Relaxed crystal structures

NaAgGa2O4 (P21), relaxed in r2SCAN:
{"group": "P2_1", "cell": {"a": 7.153, "b": 5.345, "c": 5.591, "beta": 89.37}, "sites": [["Na", "2a", 0.1276, 0.495, 0.4316], ["Ag", "2a", 0.3997, 0.4817, 0.9544], ["Ga", "2a", 0.1212, 0.0091, 0.0625], ["Ga", "2a", 0.3715, 0.0027, 0.5521], ["O", "2a", 0.0923, 0.3524, 0.042], ["O", "2a", 0.4117, 0.3434, 0.5384], ["O", "2a", 0.1606, 0.9267, 0.3782], ["O", "2a", 0.3178, 0.9128, 0.8662]]}

Ag2GaAlO4 (P-3m1), relaxed in r2SCAN:
{"group": "P-3m1", "cell": {"a": 2.931, "c": 12.349}, "sites": [["Ag", "2d", "1/3", "2/3", 0.253], ["Ga", "1a", 0, 0, 0], ["Al", "1b", 0, 0, 0.5], ["O", "2d", "1/3", "2/3", 0.0827], ["O", "2d", "1/3", "2/3", 0.4238]]}
